Relaxed structures: Fm-3m Au(111) on Pnma Ru2Si(010)

10 cells of Au(111) on 2 of Ru2Si(010), with [1-21] along [100]; the film is strained by +4.5% and +1.6% in the plane and −3.9% along its normal. The learned potential PET-MAD placed the film on the substrate, for up to three pairs of terminations. DFT then relaxed up to 6 Å on each side of the interface, with the rest of the substrate held and the rest of the film rigid, and the same atoms of each slab alone.

The interface (Au50Ru48Si24), relaxed in r2SCAN+rVV10:
122
Lattice="5.2604 0 0 0 14.7669 0 0 0 34.56" pbc="T T F"
Si 1.03 0.624 6.588
Ru 3.557 0.62 6.572
Ru 0.928 3.071 6.572
Si 3.659 3.068 6.588
Si 1.03 8.008 6.588
Ru 3.557 8.003 6.572
Ru 0.928 10.455 6.572
Si 3.659 10.451 6.588
Ru 2.707 5.284 6.675
Ru 0.078 5.795 6.674
Ru 2.707 12.667 6.675
Ru 0.078 13.179 6.674
Ru 4.405 4.209 8.549
Si 1.564 4.337 8.544
Si 4.193 6.739 8.544
Ru 4.405 11.592 8.549
Si 1.564 11.721 8.544
Si 4.193 14.123 8.544
Ru 5.183 1.59 8.626
Ru 2.554 2.105 8.626
Ru 1.772 6.87 8.552
Ru 5.183 8.973 8.626
Ru 2.554 9.488 8.626
Ru 1.772 14.254 8.552
Ru 3.495 0.469 10.581
Si 1.075 0.735 10.571
Si 3.705 2.959 10.571
Ru 0.864 3.223 10.581
Ru 2.728 5.239 10.557
Ru 0.098 5.837 10.556
Ru 3.495 7.853 10.581
Si 1.075 8.118 10.571
Si 3.705 10.343 10.571
Ru 0.864 10.606 10.581
Ru 2.728 12.623 10.557
Ru 0.098 13.22 10.556
Ru 5.214 1.565 12.584
Ru 2.584 2.128 12.584
Ru 4.408 4.168 12.559
Si 1.612 4.404 12.58
Si 4.21 6.654 12.559
Ru 1.766 6.894 12.567
Ru 5.173 8.946 12.567
Ru 2.543 9.513 12.567
Ru 4.397 11.567 12.567
Si 1.58 11.805 12.559
Si 4.242 14.056 12.58
Ru 1.778 14.292 12.558
Ru 0.107 5.779 14.501
Ru 2.737 12.681 14.501
Ru 3.53 0.512 14.593
Si 1.145 0.69 14.594
Si 3.776 3.004 14.594
Ru 0.901 3.182 14.592
Ru 2.751 5.265 14.571
Ru 3.461 7.867 14.573
Si 1.029 8.08 14.569
Si 3.659 10.38 14.569
Ru 0.83 10.593 14.574
Ru 0.121 13.196 14.57
Ru 5.254 1.477 16.523
Ru 2.623 2.216 16.522
Si 4.208 6.664 16.464
Ru 5.073 8.966 16.469
Ru 2.444 9.495 16.47
Si 1.579 11.795 16.464
Ru 4.534 4.275 16.602
Si 1.683 4.386 16.571
Ru 1.661 6.838 16.557
Ru 4.291 11.623 16.557
Si 4.312 14.075 16.571
Ru 1.902 14.185 16.602
Au 3.22 1.018 18.829
Au 0.586 2.687 18.827
Au 3.112 4.019 18.843
Au 0.562 5.59 18.795
Au 3.45 7.12 18.76
Au 1 8.481 18.83
Au 3.631 9.994 18.83
Au 0.819 11.358 18.763
Au 3.199 12.882 18.795
Au 0.488 14.455 18.846
Au 1.509 1.141 21.083
Au 4.139 2.568 21.082
Au 1.501 4.083 21.132
Au 4.168 5.516 21.077
Au 1.645 6.993 21.091
Au 4.322 8.477 21.106
Au 1.693 9.996 21.106
Au 4.277 11.481 21.092
Au 1.541 12.958 21.077
Au 4.134 14.391 21.133
Au 5.105 1.115 23.369
Au 2.474 2.592 23.369
Au 5.105 4.068 23.369
Au 2.474 5.545 23.369
Au 5.105 7.022 23.369
Au 2.474 8.498 23.369
Au 5.105 9.975 23.369
Au 2.474 11.452 23.369
Au 5.105 12.929 23.369
Au 2.474 14.405 23.369
Au 3.361 1.112 25.643
Au 0.73 2.588 25.643
Au 3.361 4.065 25.643
Au 0.73 5.542 25.643
Au 3.361 7.019 25.643
Au 0.73 8.495 25.643
Au 3.361 9.972 25.643
Au 0.73 11.449 25.643
Au 3.361 12.925 25.643
Au 0.73 14.402 25.643
Au 1.619 1.112 27.961
Au 4.249 2.589 27.961
Au 1.619 4.066 27.961
Au 4.249 5.542 27.961
Au 1.619 7.019 27.961
Au 4.249 8.496 27.961
Au 1.619 9.972 27.961
Au 4.249 11.449 27.961
Au 1.619 12.926 27.961
Au 4.249 14.402 27.961

The strained slab of Fm-3m Au(111) alone (Au50), relaxed in r2SCAN+rVV10:
50
Lattice="5.2604 0 0 0 14.7669 0 0 0 22.4" pbc="T T F"
Au 0.68 2.592 6.65
Au 3.304 4.069 6.649
Au 3.303 7.022 6.65
Au 3.31 1.115 6.65
Au 0.669 5.544 6.65
Au 0.675 8.499 6.65
Au 3.305 9.972 6.65
Au 0.673 11.452 6.651
Au 3.304 12.926 6.651
Au 0.676 14.407 6.65
Au 1.571 1.116 8.936
Au 4.201 2.594 8.935
Au 1.568 4.07 8.936
Au 4.196 5.546 8.936
Au 1.567 7.022 8.935
Au 4.199 8.498 8.936
Au 1.569 9.976 8.936
Au 4.198 11.452 8.937
Au 1.567 12.93 8.936
Au 4.199 14.406 8.936
Au 5.094 1.118 11.198
Au 2.464 2.594 11.198
Au 5.094 4.071 11.198
Au 2.464 5.548 11.198
Au 5.094 7.024 11.198
Au 2.464 8.501 11.198
Au 5.094 9.978 11.198
Au 2.464 11.454 11.198
Au 5.094 12.931 11.198
Au 2.464 14.408 11.198
Au 3.35 1.114 13.472
Au 0.72 2.591 13.472
Au 3.35 4.068 13.472
Au 0.72 5.544 13.472
Au 3.35 7.021 13.472
Au 0.72 8.498 13.472
Au 3.35 9.975 13.472
Au 0.72 11.451 13.472
Au 3.35 12.928 13.472
Au 0.72 14.405 13.472
Au 1.609 1.115 15.79
Au 4.239 2.591 15.79
Au 1.609 4.068 15.79
Au 4.239 5.545 15.79
Au 1.609 7.022 15.79
Au 4.239 8.498 15.79
Au 1.609 9.975 15.79
Au 4.239 11.451 15.79
Au 1.609 12.928 15.79
Au 4.239 14.405 15.79
